Relaxed structures from a DFT study of the reaction SH* → S* + H* (decomposition of an adsorbed fragment; the group's H moves to a surface Si atom that is two bonds from its site, and its S atom bonds to a surface Si atom that is two bonds from its site) at the two atoms of one dimer (Si-SH and Si-H) on otherwise clean Si(001)-2×1

They can include metastable forms and reference structures, such as a clean host or a free molecule. Learned potentials proposed many of the starting structures, and made any amorphous part.

A slab (H34SSi112), relaxed in r2SCAN+rVV10 with the first 64 atoms held:
147
Lattice="15.3748 0 0 0 15.3748 0 0 0 25" pbc="T T F"
H 1.922 0.789 6
H 5.766 0.789 6
H 9.609 0.789 6
H 13.453 0.789 6
H 1.922 3.055 6
H 5.766 3.055 6
H 9.609 3.055 6
H 13.453 3.055 6
H 1.922 4.633 6
H 5.766 4.633 6
H 9.609 4.633 6
H 13.453 4.633 6
H 1.922 6.899 6
H 5.766 6.899 6
H 9.609 6.899 6
H 13.453 6.899 6
H 1.922 8.476 6
H 5.766 8.476 6
H 9.609 8.476 6
H 13.453 8.476 6
H 1.922 10.742 6
H 5.766 10.742 6
H 9.609 10.742 6
H 13.453 10.742 6
H 1.922 12.32 6
H 5.766 12.32 6
H 9.609 12.32 6
H 13.453 12.32 6
H 1.922 14.586 6
H 5.766 14.586 6
H 9.609 14.586 6
H 13.453 14.586 6
Si 1.922 1.922 6.968
Si 5.766 1.922 6.968
Si 9.609 1.922 6.968
Si 13.453 1.922 6.968
Si 1.922 5.766 6.968
Si 5.766 5.766 6.968
Si 9.609 5.766 6.968
Si 13.453 5.766 6.968
Si 1.922 9.609 6.968
Si 5.766 9.609 6.968
Si 9.609 9.609 6.968
Si 13.453 9.609 6.968
Si 1.922 13.453 6.968
Si 5.766 13.453 6.968
Si 9.609 13.453 6.968
Si 13.453 13.453 6.968
Si 0 1.922 8.327
Si 3.844 1.922 8.327
Si 7.687 1.922 8.327
Si 11.531 1.922 8.327
Si 0 5.766 8.327
Si 3.844 5.766 8.327
Si 7.687 5.766 8.327
Si 11.531 5.766 8.327
Si 0 9.609 8.327
Si 3.844 9.609 8.327
Si 7.687 9.609 8.327
Si 11.531 9.609 8.327
Si 0 13.453 8.327
Si 3.844 13.453 8.327
Si 7.687 13.453 8.327
Si 11.531 13.453 8.327
Si 3.907 0.003 9.687
Si 7.682 0.013 9.713
Si 11.549 0.013 9.725
Si 3.86 3.834 9.668
Si 7.638 3.838 9.674
Si 11.586 3.824 9.655
Si 15.336 3.838 9.668
Si 3.884 7.698 9.66
Si 7.655 7.692 9.665
Si 11.603 7.706 9.666
Si 15.359 7.691 9.68
Si 3.869 11.526 9.701
Si 7.637 11.526 9.702
Si 11.526 11.521 9.71
Si 15.308 11.53 9.681
Si 15.342 15.372 9.692
Si 1.906 3.843 10.94
Si 9.627 3.802 10.885
Si 1.949 7.692 10.941
Si 9.635 7.775 10.885
Si 1.886 11.531 10.942
Si 1.945 15.367 10.937
Si 9.565 11.504 11.016
Si 9.609 0.042 11.066
Si 5.733 3.82 11.109
Si 13.458 3.826 11.111
Si 5.759 7.726 11.091
Si 13.485 7.708 11.129
Si 13.426 11.522 11.142
Si 5.795 0 11.157
Si 5.754 11.515 11.169
Si 13.459 15.349 11.162
Si 9.729 5.785 12.018
Si 1.923 1.918 12.256
Si 1.947 5.767 12.263
Si 1.909 9.61 12.273
Si 9.612 13.445 12.334
Si 1.915 13.451 12.274
Si 9.562 2.033 12.427
Si 5.698 5.781 12.418
Si 9.566 9.566 12.377
Si 13.498 1.919 12.541
Si 13.532 5.755 12.478
Si 5.746 1.933 12.574
Si 5.779 9.582 12.592
Si 13.422 9.609 12.564
Si 5.761 13.45 12.563
Si 13.426 13.424 12.579
Si 7.847 5.787 13.315
Si 11.478 5.796 13.616
Si 3.718 1.807 13.802
Si 0.133 2.027 13.806
Si 0.136 5.656 13.791
Si 3.759 5.88 13.808
Si 3.728 9.497 13.798
Si 11.398 9.65 13.831
Si 0.086 9.717 13.803
Si 0.094 13.332 13.809
Si 11.402 13.284 13.849
Si 7.78 13.362 13.824
Si 3.731 13.556 13.806
Si 11.525 1.853 13.883
Si 7.689 2.083 13.978
Si 7.761 9.497 13.957
Si 2.863 3.85 14.53
Si 0.992 7.696 14.529
Si 2.852 11.524 14.543
Si 0.988 15.357 14.541
Si 10.671 3.861 14.583
Si 8.557 0.025 14.661
Si 8.351 4.218 14.929
Si 8.455 7.345 14.908
Si 10.837 7.631 14.939
Si 10.806 15.296 14.935
Si 8.504 11.463 15.09
Si 0.642 3.849 15.264
Si 3.215 7.691 15.265
Si 0.629 11.523 15.264
Si 10.916 11.459 15.29
Si 3.211 15.368 15.268
H 11.345 7.492 16.335
H 7.846 11.55 16.428
S 7.983 5.772 16.482

A slab (H34SSi112), relaxed in r2SCAN+rVV10 with the first 64 atoms held:
147
Lattice="15.3748 0 0 0 15.3748 0 0 0 25" pbc="T T F"
H 1.922 0.789 6
H 5.766 0.789 6
H 9.609 0.789 6
H 13.453 0.789 6
H 1.922 3.055 6
H 5.766 3.055 6
H 9.609 3.055 6
H 13.453 3.055 6
H 1.922 4.633 6
H 5.766 4.633 6
H 9.609 4.633 6
H 13.453 4.633 6
H 1.922 6.899 6
H 5.766 6.899 6
H 9.609 6.899 6
H 13.453 6.899 6
H 1.922 8.476 6
H 5.766 8.476 6
H 9.609 8.476 6
H 13.453 8.476 6
H 1.922 10.742 6
H 5.766 10.742 6
H 9.609 10.742 6
H 13.453 10.742 6
H 1.922 12.32 6
H 5.766 12.32 6
H 9.609 12.32 6
H 13.453 12.32 6
H 1.922 14.586 6
H 5.766 14.586 6
H 9.609 14.586 6
H 13.453 14.586 6
Si 1.922 1.922 6.968
Si 5.766 1.922 6.968
Si 9.609 1.922 6.968
Si 13.453 1.922 6.968
Si 1.922 5.766 6.968
Si 5.766 5.766 6.968
Si 9.609 5.766 6.968
Si 13.453 5.766 6.968
Si 1.922 9.609 6.968
Si 5.766 9.609 6.968
Si 9.609 9.609 6.968
Si 13.453 9.609 6.968
Si 1.922 13.453 6.968
Si 5.766 13.453 6.968
Si 9.609 13.453 6.968
Si 13.453 13.453 6.968
Si 0 1.922 8.327
Si 3.844 1.922 8.327
Si 7.687 1.922 8.327
Si 11.531 1.922 8.327
Si 0 5.766 8.327
Si 3.844 5.766 8.327
Si 7.687 5.766 8.327
Si 11.531 5.766 8.327
Si 0 9.609 8.327
Si 3.844 9.609 8.327
Si 7.687 9.609 8.327
Si 11.531 9.609 8.327
Si 0 13.453 8.327
Si 3.844 13.453 8.327
Si 7.687 13.453 8.327
Si 11.531 13.453 8.327
Si 3.9 0.004 9.687
Si 7.655 0.004 9.697
Si 11.532 0.011 9.724
Si 15.338 0.001 9.691
Si 3.869 3.833 9.675
Si 7.653 3.838 9.684
Si 11.596 3.827 9.652
Si 15.339 3.841 9.671
Si 3.885 7.697 9.659
Si 7.662 7.693 9.671
Si 11.604 7.707 9.667
Si 15.359 7.69 9.684
Si 3.874 11.528 9.7
Si 7.638 11.526 9.702
Si 11.528 11.518 9.704
Si 15.313 11.53 9.678
Si 1.939 -0.001 10.94
Si 1.91 3.844 10.94
Si 9.649 3.791 10.895
Si 1.951 7.69 10.941
Si 9.644 7.743 10.9
Si 1.891 11.533 10.938
Si 9.57 0.032 11.04
Si 9.572 11.492 11.01
Si 13.448 0.002 11.15
Si 5.745 3.811 11.119
Si 13.461 3.839 11.115
Si 5.76 7.715 11.089
Si 13.482 7.696 11.135
Si 13.426 11.525 11.133
Si 5.781 0.011 11.158
Si 5.758 11.525 11.175
Si 9.771 5.764 12.054
Si 1.919 1.922 12.265
Si 1.955 5.766 12.267
Si 1.909 9.612 12.266
Si 9.55 13.435 12.308
Si 1.911 13.453 12.268
Si 9.541 1.99 12.392
Si 5.719 5.775 12.423
Si 9.547 9.558 12.37
Si 13.466 1.935 12.546
Si 13.511 5.758 12.51
Si 13.45 13.444 12.544
Si 5.779 1.929 12.597
Si 5.763 9.58 12.576
Si 13.445 9.612 12.553
Si 5.761 13.465 12.569
Si 7.872 5.764 13.316
Si 11.47 5.766 13.689
Si 3.729 1.81 13.799
Si 0.112 2.041 13.805
Si 11.453 1.994 13.824
Si 0.138 5.656 13.79
Si 3.772 5.875 13.806
Si 3.723 9.498 13.798
Si 11.411 9.582 13.808
Si 0.097 9.719 13.806
Si 0.097 13.342 13.805
Si 11.415 13.403 13.786
Si 7.775 13.489 13.844
Si 3.725 13.564 13.803
Si 7.734 9.475 13.945
Si 7.749 2.004 13.982
Si 0.977 0.001 14.536
Si 2.871 3.848 14.532
Si 0.998 7.691 14.53
Si 2.849 11.531 14.538
Si 10.489 0.02 14.577
Si 10.762 3.926 14.934
Si 8.385 4.185 14.921
Si 8.429 7.331 14.918
Si 10.816 7.62 14.97
Si 8.328 11.504 15.041
Si 10.728 11.501 14.969
Si 8.284 0.019 15.193
Si 3.197 0.002 15.262
Si 0.647 3.854 15.264
Si 3.221 7.688 15.262
Si 0.624 11.53 15.265
H 11.328 7.551 16.369
S 7.884 5.777 16.453
H 7.86 11.547 16.456

A slab (H34SSi112), relaxed in r2SCAN+rVV10 with the first 64 atoms held:
147
Lattice="15.3748 0 0 0 15.3748 0 0 0 25" pbc="T T F"
H 1.922 0.789 6
H 5.766 0.789 6
H 9.609 0.789 6
H 13.453 0.789 6
H 1.922 3.055 6
H 5.766 3.055 6
H 9.609 3.055 6
H 13.453 3.055 6
H 1.922 4.633 6
H 5.766 4.633 6
H 9.609 4.633 6
H 13.453 4.633 6
H 1.922 6.899 6
H 5.766 6.899 6
H 9.609 6.899 6
H 13.453 6.899 6
H 1.922 8.476 6
H 5.766 8.476 6
H 9.609 8.476 6
H 13.453 8.476 6
H 1.922 10.742 6
H 5.766 10.742 6
H 9.609 10.742 6
H 13.453 10.742 6
H 1.922 12.32 6
H 5.766 12.32 6
H 9.609 12.32 6
H 13.453 12.32 6
H 1.922 14.586 6
H 5.766 14.586 6
H 9.609 14.586 6
H 13.453 14.586 6
Si 1.922 1.922 6.968
Si 5.766 1.922 6.968
Si 9.609 1.922 6.968
Si 13.453 1.922 6.968
Si 1.922 5.766 6.968
Si 5.766 5.766 6.968
Si 9.609 5.766 6.968
Si 13.453 5.766 6.968
Si 1.922 9.609 6.968
Si 5.766 9.609 6.968
Si 9.609 9.609 6.968
Si 13.453 9.609 6.968
Si 1.922 13.453 6.968
Si 5.766 13.453 6.968
Si 9.609 13.453 6.968
Si 13.453 13.453 6.968
Si 0 1.922 8.327
Si 3.844 1.922 8.327
Si 7.687 1.922 8.327
Si 11.531 1.922 8.327
Si 0 5.766 8.327
Si 3.844 5.766 8.327
Si 7.687 5.766 8.327
Si 11.531 5.766 8.327
Si 0 9.609 8.327
Si 3.844 9.609 8.327
Si 7.687 9.609 8.327
Si 11.531 9.609 8.327
Si 0 13.453 8.327
Si 3.844 13.453 8.327
Si 7.687 13.453 8.327
Si 11.531 13.453 8.327
Si 3.911 0 9.688
Si 7.684 0.015 9.719
Si 11.559 0.014 9.72
Si 3.855 3.834 9.667
Si 7.631 3.838 9.67
Si 11.587 3.824 9.654
Si 15.332 3.836 9.669
Si 3.888 7.698 9.661
Si 7.658 7.694 9.669
Si 11.609 7.705 9.66
Si 15.364 7.691 9.678
Si 3.866 11.527 9.7
Si 7.628 11.527 9.703
Si 11.512 11.525 9.717
Si 15.301 11.53 9.683
Si 15.348 15.372 9.689
Si 1.902 3.841 10.939
Si 9.622 3.813 10.874
Si 1.952 7.691 10.941
Si 9.644 7.788 10.88
Si 1.882 11.53 10.939
Si 1.948 15.365 10.938
Si 9.547 11.52 11.028
Si 9.622 0.044 11.061
Si 5.727 3.814 11.106
Si 13.455 3.818 11.115
Si 5.761 7.728 11.097
Si 13.49 7.704 11.121
Si 13.415 11.524 11.145
Si 5.746 11.513 11.173
Si 13.468 15.35 11.153
Si 5.796 15.363 11.163
Si 9.722 5.797 12.01
Si 1.919 1.916 12.257
Si 1.946 5.764 12.262
Si 1.908 9.61 12.272
Si 1.909 13.448 12.273
Si 9.562 2.053 12.416
Si 5.693 5.775 12.412
Si 9.54 9.572 12.379
Si 9.582 13.466 12.354
Si 13.484 1.907 12.545
Si 13.532 5.753 12.472
Si 5.742 1.924 12.566
Si 5.787 9.584 12.599
Si 13.429 9.603 12.557
Si 5.767 13.44 12.578
Si 13.422 13.431 12.578
Si 7.84 5.779 13.308
Si 11.475 5.773 13.602
Si 3.717 1.803 13.802
Si 0.125 2.022 13.805
Si 0.134 5.652 13.789
Si 3.757 5.874 13.806
Si 3.729 9.496 13.798
Si 11.397 9.581 13.811
Si 0.087 9.713 13.804
Si 0.09 13.332 13.81
Si 11.389 13.394 13.837
Si 3.726 13.549 13.805
Si 11.506 1.771 13.885
Si 7.757 13.281 13.891
Si 7.691 2.044 13.953
Si 7.762 9.557 13.972
Si 2.861 3.844 14.528
Si 10.678 3.808 14.527
Si 0.992 7.69 14.528
Si 2.845 11.52 14.545
Si 0.986 15.355 14.541
Si 8.592 15.34 14.613
Si 8.363 4.185 14.896
Si 8.418 7.351 14.9
Si 10.801 7.591 14.938
Si 10.721 11.472 15.059
Si 10.843 15.295 15.139
Si 0.637 3.845 15.261
Si 3.214 7.687 15.262
Si 0.62 11.52 15.266
Si 8.297 11.452 15.332
Si 3.208 15.363 15.267
H 11.329 7.473 16.328
H 11.395 11.477 16.393
S 8.006 5.718 16.464

A slab (H34SSi112), relaxed in r2SCAN+rVV10 with the first 64 atoms held:
147
Lattice="15.3748 0 0 0 15.3748 0 0 0 25" pbc="T T F"
H 1.922 0.789 6
H 5.766 0.789 6
H 9.609 0.789 6
H 13.453 0.789 6
H 1.922 3.055 6
H 5.766 3.055 6
H 9.609 3.055 6
H 13.453 3.055 6
H 1.922 4.633 6
H 5.766 4.633 6
H 9.609 4.633 6
H 13.453 4.633 6
H 1.922 6.899 6
H 5.766 6.899 6
H 9.609 6.899 6
H 13.453 6.899 6
H 1.922 8.476 6
H 5.766 8.476 6
H 9.609 8.476 6
H 13.453 8.476 6
H 1.922 10.742 6
H 5.766 10.742 6
H 9.609 10.742 6
H 13.453 10.742 6
H 1.922 12.32 6
H 5.766 12.32 6
H 9.609 12.32 6
H 13.453 12.32 6
H 1.922 14.586 6
H 5.766 14.586 6
H 9.609 14.586 6
H 13.453 14.586 6
Si 1.922 1.922 6.968
Si 5.766 1.922 6.968
Si 9.609 1.922 6.968
Si 13.453 1.922 6.968
Si 1.922 5.766 6.968
Si 5.766 5.766 6.968
Si 9.609 5.766 6.968
Si 13.453 5.766 6.968
Si 1.922 9.609 6.968
Si 5.766 9.609 6.968
Si 9.609 9.609 6.968
Si 13.453 9.609 6.968
Si 1.922 13.453 6.968
Si 5.766 13.453 6.968
Si 9.609 13.453 6.968
Si 13.453 13.453 6.968
Si 0 1.922 8.327
Si 3.844 1.922 8.327
Si 7.687 1.922 8.327
Si 11.531 1.922 8.327
Si 0 5.766 8.327
Si 3.844 5.766 8.327
Si 7.687 5.766 8.327
Si 11.531 5.766 8.327
Si 0 9.609 8.327
Si 3.844 9.609 8.327
Si 7.687 9.609 8.327
Si 11.531 9.609 8.327
Si 0 13.453 8.327
Si 3.844 13.453 8.327
Si 7.687 13.453 8.327
Si 11.531 13.453 8.327
Si 15.34 -0.001 9.692
Si 3.867 3.848 9.698
Si 15.305 3.843 9.682
Si 7.629 3.851 9.701
Si 11.517 3.855 9.711
Si 3.897 7.677 9.666
Si 7.67 7.682 9.674
Si 11.619 7.67 9.659
Si 15.368 7.685 9.682
Si 3.856 11.54 9.673
Si 7.636 11.534 9.673
Si 15.325 11.535 9.676
Si 11.583 11.55 9.658
Si 3.905 15.372 9.691
Si 7.666 15.37 9.699
Si 11.555 15.363 9.714
Si 1.941 0.002 10.939
Si 1.886 3.842 10.939
Si 9.663 7.64 10.885
Si 1.958 7.686 10.943
Si 1.899 11.532 10.942
Si 9.62 11.582 10.885
Si 9.554 3.884 11.019
Si 9.597 15.341 11.018
Si 13.415 3.84 11.143
Si 5.774 7.655 11.106
Si 13.493 7.682 11.13
Si 13.448 11.546 11.128
Si 5.733 11.555 11.109
Si 5.748 3.856 11.172
Si 5.794 15.369 11.162
Si 13.457 15.369 11.159
Si 9.772 9.612 12.049
Si 1.91 1.922 12.269
Si 9.576 1.925 12.305
Si 1.914 5.763 12.267
Si 1.954 9.609 12.27
Si 1.911 13.455 12.265
Si 9.539 5.833 12.367
Si 5.725 9.604 12.432
Si 9.575 13.393 12.367
Si 13.457 5.765 12.545
Si 13.509 9.615 12.509
Si 5.757 1.922 12.568
Si 13.433 1.924 12.564
Si 5.776 5.785 12.598
Si 5.764 13.436 12.579
Si 13.43 13.446 12.574
Si 7.883 9.593 13.323
Si 11.465 9.618 13.685
Si 3.723 1.815 13.807
Si 11.4 1.829 13.825
Si 0.094 2.026 13.807
Si 7.772 2.02 13.845
Si 0.104 5.655 13.808
Si 11.432 5.836 13.806
Si 3.725 5.874 13.803
Si 3.773 9.5 13.81
Si 0.134 9.716 13.792
Si 0.099 13.34 13.804
Si 11.394 13.469 13.847
Si 3.723 13.563 13.798
Si 7.734 13.276 13.95
Si 7.758 5.84 13.969
Si 2.843 3.845 14.543
Si 1 7.685 14.533
Si 2.866 11.526 14.532
Si 0.981 15.37 14.539
Si 10.491 3.849 14.57
Si 8.655 15.346 14.598
Si 8.407 8.012 14.925
Si 8.464 11.145 14.93
Si 10.796 7.774 14.975
Si 10.843 11.475 14.978
Si 8.287 3.884 15.246
Si 10.875 15.351 15.21
Si 0.618 3.84 15.266
Si 3.223 7.687 15.264
Si 0.642 11.524 15.259
Si 3.205 15.373 15.265
H 11.324 7.829 16.368
H 11.341 11.371 16.38
S 7.901 9.599 16.464
